Relaxed structures: amorphous SiO2/HfO2 with an oxide layer of 50% Ba and 50% Sn

Each slab has the added oxide between SiO2 below and HfO2 above. Learned potentials melted, quenched and relaxed it. DFT then relaxed only its middle, for up to 12 steps.

A slab (Ba4Hf24O108Si24Sn4), relaxed in r2SCAN:
164
Lattice="10.5 0 0 0 10.5 0 0 0 29" pbc="T T F"
O 4.016 4.548 5.03
O 1.372 5.433 5.149
O 9.2 5.596 5.102
O 5.059 8.904 5.111
O 6.581 5.103 5.236
O 3.246 7.139 5.209
O 7.426 7.683 5.275
O 7.062 10.428 5.348
O 5.934 2.507 5.394
O 8.515 2.015 5.497
O 2.529 9.743 5.488
Si 2.9 5.617 5.617
O 0.161 3.307 5.67
Si 5.436 4.038 5.701
Si 7.759 6.128 5.684
O 0.315 0.647 5.8
Si 0.003 4.905 5.823
Si 3.629 8.592 5.781
Si 6.535 8.962 5.777
Si 7.073 1.446 5.927
Si 9.963 1.967 6.2
Si 1.467 10.311 6.573
O 2.956 5.472 7.243
O 5.168 4.098 7.317
O 7.894 6.068 7.295
O 0.84 8.974 7.291
O 10.377 5.223 7.422
O 3.792 8.636 7.417
O 6.391 8.9 7.416
O 7.075 1.338 7.546
O 2.117 0.875 7.646
O 9.82 1.981 7.82
O 5.305 6.587 7.776
Si 4.356 5.309 8.041
O 4.625 1.343 8.125
Si 5.158 8.145 8.158
Si 9.157 5.873 8.275
Si 10.458 8.732 8.643
O 9.354 9.956 8.709
Si 6.089 1.619 8.791
O 9.63 7.333 8.757
Si 3.138 1.248 8.87
Si 9.887 0.963 9.146
O 6.54 3.022 9.517
O 8.611 4.932 9.483
O 4.012 5.23 9.597
O 5.255 8.503 9.694
O 3.395 10.392 9.81
O 2.925 2.464 9.894
O 0.936 8.682 9.892
O 6.062 0.466 9.999
O 0.725 0.618 9.998
O 8.878 1.6 10.231
Si 7.407 4.169 10.317
Si 4.836 9.936 10.348
O 6.326 5.28 10.826
Si 4.715 5.421 11.062
Si 1.219 9.806 11.125
O 8.182 3.604 11.619
O 4.345 6.88 11.633
Si 8.823 2.098 11.814
Ba 1.278 4.787 11.757
O 2.344 8.654 11.751
Ba 7.76 9.383 11.766
Sn 3.906 2.238 11.91
O 4.822 9.491 11.903
O 3.993 4.356 12.008
O 1.859 0.542 12.144
O 10.435 9.417 12.149
Si 3.77 8.244 12.304
O 10.365 2.368 12.389
O 7.981 1.109 12.663
Si 1.12 1.585 13.142
O 2.292 2.738 13.3
O 1.001 6.467 13.492
Sn 0.277 8.223 13.747
O 3.77 8.071 13.88
O 8.783 8.236 13.883
O 6.494 9.281 14.307
O 0.846 1.081 14.645
O 3.835 0.576 14.866
Si 7.923 9.023 15.062
Sn 4.679 9.387 15.087
O 8.577 10.494 15.36
O 0.783 8.916 15.53
Hf 2.85 2.198 15.671
Ba 2.926 5.819 15.746
O 4.271 3.422 16.05
O 1.397 3.493 16.072
Sn 10.355 0.091 16.171
O 7.902 8.121 16.347
O 4.432 8.072 16.429
Ba 7.935 3.007 16.9
O 10.187 1.634 17.389
O 2.778 1.724 17.636
O 5.98 1.725 17.834
O 9.879 4.349 18.009
O 6.071 4.411 18
O 2.592 7.02 18.03
O 9.921 9.661 17.962
Hf 0.997 3.192 18.097
O 2.766 4.342 18.147
Hf 4.523 3.117 18.221
O 6.225 7.089 18.199
O 9.783 7.143 18.163
O 2.671 9.549 18.172
O 6.207 9.565 18.164
Hf 7.93 8.193 18.345
Hf 4.474 8.301 18.443
Hf 0.998 8.226 18.553
Hf 6.207 0.559 19.498
O 8.057 1.513 19.501
Hf 2.735 0.5 19.562
Hf 9.781 0.506 19.574
O 0.993 1.65 19.618
Hf 6.195 5.631 19.596
Hf 9.765 5.625 19.566
Hf 2.72 5.684 19.647
O 4.39 1.667 19.751
O 4.421 6.837 19.865
O 7.987 6.764 19.922
O 0.992 4.323 20.024
O 7.978 4.416 20.041
O 0.998 6.853 20.007
O 8.109 9.535 19.998
O 4.494 4.31 20.053
O 0.936 9.593 20.091
O 4.457 9.643 20.062
O 2.735 0.239 21.722
O 6.238 0.238 21.719
O 9.734 0.239 21.724
O 2.736 5.487 21.71
O 6.238 5.488 21.709
O 9.736 5.487 21.709
O 2.736 2.958 21.909
O 6.234 2.959 21.91
O 9.734 2.96 21.91
O 2.736 8.213 21.914
O 6.235 8.212 21.913
O 9.736 8.212 21.914
Hf 0.986 4.073 22.191
Hf 4.485 4.072 22.193
Hf 7.984 4.074 22.192
Hf 0.986 9.326 22.206
Hf 4.486 9.325 22.204
Hf 7.985 9.326 22.205
Hf 2.735 1.489 23.304
Hf 6.235 1.487 23.303
Hf 9.734 1.491 23.305
Hf 2.735 6.734 23.296
Hf 6.235 6.735 23.296
Hf 9.735 6.733 23.296
O 0.986 0.193 23.681
O 4.489 0.191 23.678
O 7.983 0.192 23.68
O 0.985 2.635 23.721
O 4.484 2.633 23.724
O 7.983 2.635 23.722
O 0.985 5.439 23.666
O 4.486 5.438 23.666
O 7.988 5.44 23.666
O 0.985 7.879 23.725
O 4.484 7.879 23.726
O 7.983 7.88 23.725

A slab (Ba4Hf24O108Si24Sn4), relaxed in r2SCAN:
164
Lattice="10.5 0 0 0 10.5 0 0 0 30" pbc="T T F"
O 4.233 2.712 5.549
O 6.726 3.791 5.479
O 1.91 1.123 5.939
O 9.252 4.657 5.976
O 4.84 5.424 6.143
Si 5.255 3.833 6.165
O 0.233 6.815 6.293
O 0.331 9.541 6.314
Si 3.357 1.663 6.466
Si 7.985 3.82 6.507
O 4.16 0.255 6.693
O 8.288 2.269 6.826
O 8.543 8.26 6.768
Si 10.364 5.351 6.931
Si 10.164 8.204 6.928
Si 1.011 0.326 7.04
O 1.026 4.237 7.074
O 6.202 9.382 7.167
O 4.175 7.852 7.299
Si 4.406 6.244 7.509
Si 4.647 9.438 7.546
O 10.489 1.35 7.746
O 2.946 2.609 7.747
O 5.408 3.419 7.761
Si 7.622 9.087 7.821
O 7.623 4.59 7.898
O 3.037 5.492 7.9
Si 8.918 1.454 8.064
Si 2.288 4.052 8.075
O 8.337 10.475 8.158
O 1.908 10.267 8.265
O 9.9 5.67 8.463
O 10.433 8.205 8.542
O 5.475 5.844 8.718
Si 6.268 4.406 8.751
O 4.267 9.809 9.088
O 7.386 8.302 9.206
O 8.599 2.178 9.462
Si 10.288 6.881 9.469
Si 2.85 10.414 9.547
O 1.994 3.739 9.701
O 3.144 1.379 10.14
O 6.603 3.752 10.154
O 1.075 6.57 10.406
O 9.077 7.132 10.532
O 2.105 9.431 10.582
Si 7.986 8.377 10.716
Si 7.688 2.538 10.793
Si 2.737 2.789 10.825
O 8.774 9.677 11.292
O 6.788 1.449 11.47
O 3.92 3.686 11.492
O 6.881 7.996 11.774
O 8.557 3.407 11.858
Ba 7.125 5.534 11.942
Si 1.226 6.449 12.019
Si 1.816 9.308 12.143
O 1.953 2.206 12.197
O 2.056 5.148 12.457
O 4.655 6.049 12.471
Si 3.673 4.834 12.647
O 2.053 7.756 12.584
O 0.402 9.77 12.64
O 10.283 6.335 12.728
Si 9.321 10.089 12.777
O 2.923 10.209 12.872
Si 2.834 1.302 13.336
Ba 4.955 8.5 13.274
O 9.069 1.017 13.36
O 4.301 1.703 13.58
Ba 10.331 3.202 13.685
Ba 6.643 1.821 13.988
O 8.887 8.996 13.999
O 3.75 4.308 14.203
O 8.049 5.947 14.316
Sn 9.583 7.183 14.382
O 1.802 1.303 14.616
O 6.213 9.752 15.05
O 0.656 6.563 15.346
O 3.848 6.639 15.46
Si 4.242 5.034 15.575
O 5.854 4.872 15.72
O 2.093 9.345 15.698
Si 2.04 0.47 16.031
Hf 2.164 7.449 16.105
Sn 7.784 9.486 16.067
Sn 7.566 5.681 16.218
O 8.682 7.618 16.294
O 8.679 0.67 16.405
O 3.495 0.848 16.629
O 8.907 4.322 16.556
O 3.482 4.353 16.828
O 0.846 0.829 17.012
O 2.241 7.142 18.026
Hf 9.653 0.977 18.09
O 7.653 9.18 18.077
O 7.582 6.108 18.183
O 5.454 2.556 18.368
O 0.155 2.86 18.387
O 5.167 9.469 18.44
Hf 4.193 0.811 18.458
O 8.21 2.464 18.474
O 10.245 6.104 18.485
O 10.227 9.448 18.514
Hf 9.164 4.258 18.576
Sn 4.089 4.11 18.707
O 4.829 6.121 18.669
Hf 9.037 7.765 18.682
O 2.771 9.911 19.049
Hf 3.854 7.996 19.056
O 3.012 2.272 19.218
O 2.415 4.633 19.683
Hf 6.797 2.418 19.94
Hf 1.193 6.19 19.924
Hf 6.647 9.564 19.927
O 7.865 0.621 20.035
Hf 1.28 2.802 20
Hf 6.449 6.021 19.973
Hf 1.111 9.49 20.008
O 7.707 4.363 20.059
O 7.721 7.734 20.189
O 0.362 0.899 20.289
O 5.301 0.788 20.383
O 5.208 4.26 20.439
O 2.433 7.779 20.448
O 10.373 7.816 20.428
O 10.491 4.407 20.462
O 5.233 7.848 20.513
O 1.149 2.583 22.103
O 6.399 2.586 22.102
O 1.146 6.074 22.104
O 6.398 6.076 22.104
O 1.145 9.574 22.101
O 6.394 9.579 22.099
O 3.871 2.576 22.303
O 9.12 2.578 22.297
O 3.869 6.074 22.304
O 9.119 6.077 22.3
O 3.866 9.572 22.297
O 9.118 9.578 22.291
Hf 4.98 0.824 22.584
Hf 10.232 0.827 22.583
Hf 4.986 4.326 22.591
Hf 10.235 4.327 22.587
Hf 4.981 7.824 22.587
Hf 10.232 7.826 22.584
Hf 2.396 2.573 23.69
Hf 7.647 2.575 23.687
Hf 2.395 6.071 23.692
Hf 7.647 6.076 23.689
Hf 2.394 9.57 23.688
Hf 7.646 9.576 23.683
O 1.098 0.828 24.057
O 3.539 0.818 24.11
O 6.349 0.83 24.056
O 8.791 0.824 24.108
O 1.102 4.326 24.065
O 3.544 4.322 24.116
O 6.353 4.329 24.066
O 8.794 4.325 24.11
O 1.098 7.823 24.059
O 3.54 7.823 24.114
O 6.35 7.831 24.058
O 8.791 7.83 24.109

A slab (Ba4Hf24O108Si24Sn4), relaxed in r2SCAN:
164
Lattice="10.5 0 0 0 10.5 0 0 0 30" pbc="T T F"
O 2.177 1.953 5.167
O 4.917 3.121 5.429
O 10.025 1.533 5.585
O 7.594 2.522 5.681
O 1.139 9.95 5.687
O 7.888 10.375 5.814
Si 1.027 1.058 5.946
Si 3.613 2.255 5.94
O 4.228 0.771 6.114
Si 8.544 1.323 6.23
O 7.317 7.693 6.211
Si 6.32 3.353 6.266
O 6.665 4.953 6.274
O 0.892 7.412 6.426
O 9.104 5.886 6.547
O 3.289 8.769 6.565
Si 1.653 8.799 6.734
O 0.946 4.78 6.768
Si 7.343 9.203 6.814
Si 7.544 6.204 6.854
Si 0.102 6.146 7.076
Si 4.272 9.977 7.084
O 3.107 3.1 7.24
O 5.803 9.532 7.206
O 1.308 1.248 7.551
O 6.145 2.661 7.745
Si 2.081 4.221 7.775
O 8.712 1.345 7.875
O 3.034 5.487 8.131
O 8.376 9.32 8.094
O 1.35 9.315 8.276
O 7.179 6.339 8.433
O 3.615 0.023 8.469
Si 2.012 0.276 8.662
O 10.498 6.438 8.655
Si 8.544 0.18 8.998
O 5.267 4.504 8.994
O 1.47 3.746 9.206
Si 6.196 3.21 9.294
Si 4.117 5.546 9.33
O 4.906 6.967 9.544
O 7.23 0.468 9.819
O 7.716 3.619 9.802
Si 6.512 6.704 9.911
O 9.818 0.09 10.008
Si 10.348 6.653 10.225
O 1.782 0.179 10.273
O 5.411 2.433 10.51
O 8.848 6.123 10.484
Ba 5.15 9.953 10.546
Si 1.818 4.454 10.643
O 3.296 5.12 10.639
O 0.224 8.183 10.582
O 6.927 7.982 10.844
Si 0.455 9.775 10.805
Si 8.027 4.769 10.94
O 6.559 5.486 11.009
O 0.823 5.652 10.986
O 1.714 3.303 11.753
Si 5.265 2.453 12.161
O 8.765 4.274 12.263
O 0.538 9.918 12.424
Si 7.137 8.229 12.525
O 4.858 0.943 12.585
O 8.391 9.253 12.622
O 4.146 3.46 12.67
O 6.648 2.794 12.893
Ba 10.152 1.936 13.011
O 5.764 8.953 12.963
Si 2.604 3.509 13.166
O 10.12 6.723 13.284
O 7.351 6.946 13.472
O 2.336 5.026 13.645
Sn 10.01 8.602 13.56
Sn 8.668 5.446 13.948
O 2.05 2.397 14.129
Sn 5.283 10.497 14.316
Si 6.948 3.019 14.528
O 8.466 2.527 14.691
O 6.974 4.633 14.792
O 10.002 4.644 15.141
O 3.698 9.798 15.105
O 5.867 2.007 15.305
O 9.724 9.024 15.419
Sn 2.051 5.284 15.566
O 10.281 1.106 15.71
O 1.724 7.206 15.68
O 6.667 10.012 15.652
Ba 5.31 7.388 15.795
O 3.921 5.093 16.231
Ba 2.683 1.384 16.451
Hf 9.787 3.021 16.469
Si 9.865 10.25 16.482
O 1.251 3.937 16.714
Hf 6.607 0.926 17.132
O 7.989 2.442 17.198
O 0.706 9.844 17.381
Hf 1.394 7.818 17.511
O 8.542 10.346 17.451
O 4.755 0.56 17.716
O 0.683 2.009 18.061
Hf 4.447 4.77 18.2
O 5.64 6.506 18.163
O 10.272 7.02 18.205
O 6.032 3.667 18.323
O 9.581 4.031 18.305
O 2.395 6.092 18.31
O 2.999 8.675 18.476
O 3.043 3.432 18.753
Hf 1.175 3.996 18.82
O 6.268 9.182 18.947
Hf 7.82 3.326 19.089
Hf 0.699 0.413 19.299
Hf 4.344 9.927 19.342
O 6.812 1.307 19.36
O 9.93 9.348 19.61
Hf 8.048 10.007 19.587
O 2.686 0.725 19.714
O 9.443 1.359 19.766
Hf 6.237 7.049 19.982
Hf 2.885 7.01 20.107
Hf 9.98 7.313 20.148
O 7.688 5.175 20.188
O 4.422 5.44 20.246
O 0.878 5.403 20.305
O 8.013 7.981 20.321
O 1.281 8.039 20.501
O 4.53 8.112 20.491
O 1.009 2.883 20.915
O 4.488 2.777 21.205
O 7.95 2.84 21.184
O 4.621 0.264 21.331
O 7.892 0.271 21.464
O 0.858 0.453 21.462
Hf 2.759 1.8 21.543
Hf 6.192 1.784 21.607
Hf 9.741 1.865 21.706
O 9.711 6.249 22.011
O 2.697 6.253 22.013
O 6.198 6.252 22.007
Hf 0.968 4.715 22.211
Hf 4.468 4.719 22.209
Hf 7.973 4.716 22.209
O 2.717 3.73 22.708
O 6.218 3.732 22.706
O 9.717 3.726 22.717
O 2.701 8.823 22.689
O 6.207 8.825 22.677
O 9.701 8.819 22.692
Hf 0.947 9.922 23.236
Hf 4.449 9.924 23.226
Hf 7.95 9.924 23.238
O 2.707 0.76 23.392
O 6.206 0.76 23.394
O 9.708 0.756 23.41
Hf 2.704 7.155 23.818
Hf 6.205 7.16 23.813
Hf 9.707 7.152 23.819
O 7.958 5.907 23.947
O 0.958 5.901 23.956
O 4.458 5.905 23.95
O 0.954 8.342 24.538
O 4.46 8.346 24.529
O 7.947 8.345 24.538

A slab (Ba4Hf24O108Si24Sn4), relaxed in r2SCAN:
164
Lattice="10.5 0 0 0 10.5 0 0 0 29" pbc="T T F"
O 7.251 0.693 5.031
O 4.544 0.043 5.115
O 0.292 7.362 5.062
O 9.718 9.804 5.147
O 1.915 9.595 5.186
O 3.735 7.748 5.256
O 5.562 2.706 5.505
O 0.119 4.393 5.479
Si 0.486 8.895 5.631
Si 3.477 9.357 5.637
Si 5.759 1.071 5.668
Si 8.717 0.44 5.763
O 9.642 1.796 5.761
O 4.323 5.068 5.761
Si 0.344 5.976 5.958
Si 3.5 6.407 6.218
Si 5.507 4.121 6.377
O 1.92 6.02 6.436
Si 10.071 3.192 6.473
O 6.832 5.11 6.508
O 9.479 6.137 6.888
O 8.721 3.647 7.238
O 8.28 10.356 7.234
O 5.866 0.78 7.264
O 0.529 8.757 7.265
O 3.595 9.379 7.265
Si 8.234 5.179 7.375
O 4.152 6.838 7.645
O 0.654 3.058 7.69
O 6.113 8.684 7.651
O 5.189 3.599 7.885
Si 6.819 10.139 7.917
Si 4.563 8.34 8.069
O 3.043 1.942 8.21
O 0.574 0.648 8.261
Si 1.457 1.994 8.574
Si 0.458 9.596 8.637
Si 4.359 2.676 8.926
O 7.916 5.397 8.944
O 1.704 9.066 9.509
O 6.941 10.444 9.479
O 4.276 8.549 9.646
O 9.664 9.347 9.627
O 5.203 1.631 9.762
O 3.751 3.758 9.979
O 1.397 2.534 10.123
O 7.254 2.918 10.092
O 1.53 5.228 10.223
Si 7.855 4.409 10.272
Si 6.741 1.329 10.426
Si 2.95 8.895 10.517
Si 2.263 3.905 10.553
Ba 10.408 6.758 10.948
O 8.416 0.985 11.021
O 9.275 4.456 10.993
Si 9.28 10.126 11.052
O 6.871 5.28 11.27
O 2.512 7.727 11.595
O 3.239 10.088 11.597
O 0.204 0.079 11.765
O 6.079 0.885 11.928
O 2.428 3.663 12.221
O 8.817 9.044 12.21
Ba 10.159 2.639 12.398
O 4.901 4.68 12.736
Si 6.526 4.814 12.754
O 7.022 3.282 13.113
Si 3.742 3.664 13.138
Sn 3.131 8.83 13.193
Si 5.299 0.883 13.301
O 4.226 2.152 13.5
Hf 10.239 9.801 13.615
O 4.712 9.954 13.845
O 7.223 5.744 13.898
O 1.243 6.249 14.022
O 3.849 7.132 14.049
O 9.781 0.934 14.384
O 1.513 9.024 14.354
O 6.444 1.167 14.525
Si 6.898 2.719 14.642
O 3.22 4.441 14.583
Si 2.746 6.091 14.622
Ba 6.779 8.355 14.734
O 9.453 8.501 14.974
O 8.266 3.248 15.353
O 5.758 3.553 15.495
Hf 0.431 7.345 15.6
Sn 7.721 5.128 15.866
O 9.522 5.993 16.156
O 2.441 6.432 16.172
Sn 3.944 3.397 16.343
O 6.264 6.364 16.318
O 2.469 2.122 16.429
Ba 9.524 1.17 16.951
O 0.698 7.645 17.626
O 4.009 4.779 17.787
O 4.604 2.286 17.924
O 7.497 2.333 17.923
O 7.514 10.121 17.894
O 1.112 10.408 17.897
O 7.886 4.931 17.958
O 4.393 10.233 18.035
O 4.35 7.363 18.145
O 7.942 7.468 18.116
Hf 2.755 0.954 18.159
O 0.808 5.092 18.157
Hf 2.535 6.373 18.279
Sn 9.607 6.316 18.366
Hf 6.161 6.46 18.37
Hf 6.143 1.002 18.49
O 9.756 2.64 19.277
O 2.472 2.58 19.386
Hf 7.893 3.515 19.482
Hf 7.94 9.005 19.534
Hf 0.78 9.168 19.502
Hf 0.808 3.749 19.646
Hf 4.373 3.658 19.596
O 2.434 7.876 19.634
Hf 4.315 8.883 19.58
O 9.75 7.816 19.748
O 6.136 7.883 19.808
O 5.97 5.055 19.857
O 6.065 2.506 19.983
O 2.704 5.115 20.003
O 9.506 5.071 20.036
O 9.579 10.299 20.006
O 2.647 10.383 20.019
O 6.092 10.324 20.095
O 0.839 3.944 21.678
O 4.338 3.942 21.676
O 7.835 3.944 21.679
O 0.84 9.194 21.675
O 4.337 9.191 21.677
O 7.835 9.194 21.674
O 0.839 1.22 21.871
O 4.337 1.218 21.871
O 7.837 1.22 21.87
O 0.837 6.469 21.869
O 4.337 6.466 21.87
O 7.837 6.468 21.87
Hf 2.587 0.103 22.162
Hf 6.087 0.103 22.161
Hf 9.587 0.106 22.157
Hf 2.586 5.353 22.159
Hf 6.086 5.353 22.162
Hf 9.586 5.354 22.162
Hf 0.839 2.689 23.262
Hf 4.338 2.688 23.259
Hf 7.838 2.689 23.261
Hf 0.838 7.939 23.258
Hf 4.338 7.937 23.26
Hf 7.838 7.939 23.257
O 2.588 3.98 23.632
O 6.085 3.98 23.634
O 9.587 3.982 23.634
O 2.587 9.23 23.634
O 6.088 9.23 23.633
O 9.586 9.232 23.627
O 2.587 1.539 23.688
O 6.088 1.539 23.687
O 9.587 1.541 23.686
O 2.586 6.788 23.684
O 6.087 6.789 23.686
O 9.587 6.792 23.685

A slab (Ba4Hf24O108Si24Sn4), relaxed in r2SCAN:
164
Lattice="10.5 0 0 0 10.5 0 0 0 29" pbc="T T F"
O 6.674 5.241 5.032
O 9.338 4.465 5.172
O 5.724 2.921 5.276
O 8.583 6.984 5.261
O 5.652 0.36 5.405
O 0.932 2.723 5.548
O 3.814 4.537 5.487
O 0.122 8.522 5.503
O 7.84 9.416 5.499
O 1.144 0.239 5.746
Si 5.435 4.437 5.73
Si 8.158 5.497 5.661
O 5.369 8.294 5.652
O 3.397 1.702 5.839
O 3.029 6.829 5.868
Si 9.041 8.372 5.917
Si 5.002 1.686 6.022
Si 0.051 3.935 6.126
Si 6.322 9.556 6.065
Si 1.845 1.586 6.248
O 1.177 5.092 6.348
Si 1.333 9.261 6.35
Si 2.759 5.348 6.449
O 2.973 9.179 6.393
Si 4.019 7.942 6.483
O 5.596 4.886 7.292
O 8.157 5.403 7.289
O 9.838 3.473 7.521
O 8.956 8.503 7.539
O 5.412 1.902 7.567
O 6.14 9.698 7.683
O 1.737 1.59 7.868
O 4.577 7.365 7.92
O 0.969 8.95 7.906
O 3.217 5.222 8.032
Si 8.679 4.283 8.339
Si 4.744 5.787 8.345
O 9.903 0.354 8.601
Si 9.995 9.21 8.552
O 7.448 3.324 8.797
Si 6.163 2.302 8.95
Si 0.804 1.204 9.155
Si 5.934 9.863 9.268
O 4.317 9.72 9.497
O 8.962 5.181 9.629
O 6.456 0.867 9.658
O 5.275 5.696 9.845
O 5.091 3.07 9.964
O 9.969 8.479 9.977
O 1.973 0.41 10.086
O 0.395 2.502 10.05
O 6.824 8.798 10.129
O 2.077 8.315 10.414
Si 2.981 9.64 10.418
Si 5.41 4.417 10.839
Si 8.306 5.071 11.108
Si 0.591 8.288 11.173
O 6.913 4.244 11.361
O 7.756 6.556 11.519
Si 10.228 2.712 11.592
Si 7.26 8.14 11.563
O 9.247 1.446 11.678
O 9.412 4.135 11.813
O 0.434 6.867 11.914
O 3.663 9.758 11.934
O 4.327 4.59 12.039
O 0.553 9.583 12.135
Ba 3.114 2.001 12.374
O 8.492 8.703 12.399
O 5.922 8.285 12.503
O 0.862 2.732 12.711
O 3.625 7.188 12.717
Si 4.377 8.628 12.931
Sn 9.403 10.429 12.924
Si 4.046 5.709 13.309
O 7.609 0.407 13.605
Hf 0.868 6.223 13.745
O 2.66 5.188 13.993
O 5.368 5.708 14.191
O 4.248 9.16 14.43
O 9.927 5.244 14.451
O 10.309 0.157 14.71
Ba 7.833 6.875 14.66
O 0.476 7.816 14.773
O 2.983 1.771 14.883
O 5.578 0.981 15.43
Ba 0.414 2.868 15.429
Sn 7.446 0.369 15.531
Ba 5.341 3.495 15.585
Sn 3.771 0.183 15.677
O 8.344 9.096 15.963
O 8.342 2.032 16.086
Hf 0.14 9.247 16.067
O 2.116 9.691 16.483
O 1.561 4.14 17.565
O 9.914 7.796 17.579
O 4.347 10.323 17.62
O 9.852 0.076 17.717
O 7.145 0.202 17.727
O 4.305 4.021 17.739
O 6.933 3.726 17.756
O 7.33 7.001 17.786
O 1.855 7.138 17.802
O 9.46 3.768 17.941
O 4.384 7.149 17.855
Hf 8.206 2.033 18.123
Hf 3.092 8.737 18.138
Hf 8.261 8.931 18.148
Hf 2.924 5.445 18.23
Sn 8.118 5.255 18.391
O 1.459 1.924 19.205
Hf 5.513 0.252 19.314
Hf 0.547 3.706 19.265
Hf 0.414 7.291 19.318
Hf 0.391 0.337 19.445
Hf 5.41 3.609 19.352
Hf 5.674 7.136 19.404
O 1.524 9.124 19.373
O 6.713 1.935 19.477
O 6.681 8.915 19.456
O 6.672 5.361 19.749
O 1.529 5.478 19.733
O 9.504 5.698 19.733
O 4.285 1.892 19.823
O 9.439 1.888 19.786
O 4.205 8.945 19.835
O 9.442 8.932 19.84
O 4.188 5.452 19.868
O 0.114 0.213 21.482
O 5.363 0.204 21.478
O 0.108 3.721 21.479
O 5.357 3.707 21.473
O 0.116 7.227 21.49
O 5.364 7.203 21.481
O 2.833 0.211 21.675
O 8.083 0.211 21.678
O 2.827 3.71 21.666
O 8.08 3.717 21.673
O 2.834 7.213 21.678
O 8.086 7.215 21.685
Hf 3.944 1.961 21.955
Hf 9.193 1.966 21.959
Hf 3.947 5.46 21.956
Hf 9.198 5.465 21.969
Hf 3.949 8.961 21.961
Hf 9.202 8.966 21.973
Hf 1.36 0.214 23.067
Hf 6.609 0.209 23.066
Hf 1.36 3.714 23.062
Hf 6.605 3.71 23.061
Hf 1.365 7.215 23.073
Hf 6.611 7.208 23.069
O 0.059 1.973 23.433
O 5.308 1.961 23.432
O 0.067 5.47 23.443
O 5.312 5.453 23.435
O 5.314 8.957 23.439
O 2.503 1.965 23.485
O 7.75 1.962 23.484
O 2.51 5.46 23.484
O 7.755 5.458 23.494
O 0.065 8.973 23.453
O 2.509 8.966 23.49
O 7.755 8.962 23.496

A slab (Ba4Hf24O108Si24Sn4), relaxed in r2SCAN:
164
Lattice="10.5 0 0 0 10.5 0 0 0 29" pbc="T T F"
O 9.456 5.36 5.039
O 4.896 7.964 5.035
O 6.75 5.894 5.061
O 4.37 0.25 5.336
O 0.571 7.324 5.336
O 1.628 4.806 5.422
O 2.514 9.02 5.437
O 4.18 5.397 5.493
Si 5.356 6.507 5.654
O 6.089 2.103 5.802
O 3.513 2.834 5.78
Si 0.357 5.767 5.775
Si 4.083 9.208 5.76
O 0.042 10.028 5.79
Si 8.049 5.33 5.866
Si 1.043 8.726 5.996
Si 3.06 4.377 6.094
Si 4.574 1.642 6.154
O 7.927 3.803 6.375
O 8.487 1.21 6.571
Si 7.349 2.369 6.783
Si 9.803 0.37 6.994
O 8.207 6.273 7.186
O 5.62 6.753 7.237
O 4.476 9.098 7.34
O 0.142 5.611 7.396
O 1.114 8.47 7.588
O 0.369 1.413 7.698
O 2.906 4.525 7.718
O 4.504 1.344 7.758
O 9.441 9.755 8.122
Si 4.758 7.742 8.174
O 6.78 2.412 8.319
Si 9.351 6.058 8.3
O 3.315 7.041 8.341
Si 0.017 8.71 8.746
Si 3.095 5.531 8.914
Si 5.555 1.565 8.993
O 9.682 7.397 9.129
Si 0.533 1.796 9.242
O 0.409 3.378 9.485
O 8.929 5.056 9.471
O 1.987 1.15 9.556
O 6.114 0.195 9.681
O 4.43 5.014 9.717
O 5.266 7.792 9.77
O 1.873 5.549 9.92
O 0.801 9.299 10.036
O 9.879 1.18 10.209
O 4.958 2.437 10.208
Si 9.909 4.193 10.453
O 3.287 9.565 10.518
Si 1.923 10.382 10.562
Si 4.44 3.813 10.867
O 2.806 3.536 11.147
O 8.758 3.326 11.174
O 7.474 8.986 11.237
Si 6.652 10.406 11.204
Sn 3.836 7.9 11.276
Ba 7.016 5.891 11.392
Si 9.096 1.752 11.541
Si 1.946 4.987 11.547
O 0.26 4.963 11.582
O 7.664 1.058 11.662
O 1.764 0.653 11.991
O 5.176 4.415 12.11
O 2.756 6.361 12.06
O 5.438 10.425 12.271
O 9.88 9.596 12.366
Si 8.588 8.674 12.467
O 8.87 7.099 12.589
O 10.001 1.828 12.841
Sn 2.412 2.367 13.008
O 4.341 8.092 13.129
O 1.976 4.335 13.223
O 4.306 2.082 13.368
Sn 0.387 0.159 13.725
Si 5.081 0.685 13.711
O 1.765 9.088 13.687
O 7.732 8.994 13.81
O 6.656 5.804 13.935
Ba 0.768 6.61 14.088
Si 3.285 8.839 14.273
O 6.431 0.935 14.551
O 1.536 1.6 14.559
O 4.066 10.265 14.606
Ba 4.295 5.317 14.788
Sn 7.611 7.15 14.939
O 9.538 0.19 15.178
O 9.466 7.536 15.434
O 2.968 7.68 15.429
Hf 7.672 10.242 15.579
O 6.45 8.513 15.829
Ba 9.802 2.7 16.367
O 7.536 3.943 17.038
O 1.438 4.032 16.956
O 7.428 1.2 17.069
O 4.442 3.918 17.085
O 0.946 6.584 17.188
O 7.735 6.638 17.157
O 1.28 1.334 17.273
O 4.421 1.395 17.345
O 4.467 6.567 17.328
O 4.351 9.071 17.378
Hf 9.719 7.735 17.455
O 8.379 9.324 17.46
Hf 2.753 2.651 17.638
Hf 6.073 2.717 17.634
Hf 2.644 7.92 17.615
O 0.719 9.071 17.588
Hf 6.004 7.897 17.731
O 9.691 4.241 18.658
Hf 0.979 5.149 18.67
Hf 7.888 5.182 18.687
Hf 1.042 0.158 18.804
Hf 4.415 5.223 18.842
Hf 4.39 10.488 18.825
Hf 7.813 0.184 18.855
O 2.723 4.037 19.133
O 6.117 4.054 19.137
O 2.662 9.372 19.089
O 6.2 9.387 19.063
O 9.654 0.976 19.202
O 2.675 6.607 19.207
O 9.565 6.755 19.203
O 2.722 1.391 19.326
O 6.189 1.431 19.292
O 6.186 6.565 19.296
O 0.917 0.188 20.939
O 4.427 0.188 20.94
O 7.918 0.186 20.943
O 0.917 5.438 20.939
O 4.424 5.439 20.941
O 7.918 5.435 20.943
O 0.916 2.711 21.132
O 4.419 2.713 21.134
O 7.916 2.711 21.139
O 0.919 7.963 21.131
O 4.421 7.963 21.135
O 7.919 7.962 21.137
Hf 2.669 1.599 21.423
Hf 6.168 1.596 21.428
Hf 9.666 1.596 21.426
Hf 2.669 6.849 21.423
Hf 6.17 6.846 21.427
Hf 9.668 6.847 21.425
Hf 0.918 4.183 22.521
Hf 4.419 4.182 22.523
Hf 7.917 4.182 22.526
Hf 0.92 9.433 22.521
Hf 4.422 9.433 22.524
Hf 7.92 9.432 22.526
O 2.67 0.225 22.892
O 6.169 0.223 22.902
O 9.669 0.224 22.898
O 2.666 3.035 22.947
O 2.667 5.475 22.893
O 6.168 5.473 22.9
O 9.667 5.475 22.897
O 2.669 8.285 22.948
O 9.672 8.284 22.949
O 6.165 3.032 22.953
O 9.669 3.034 22.95
O 6.17 8.281 22.952
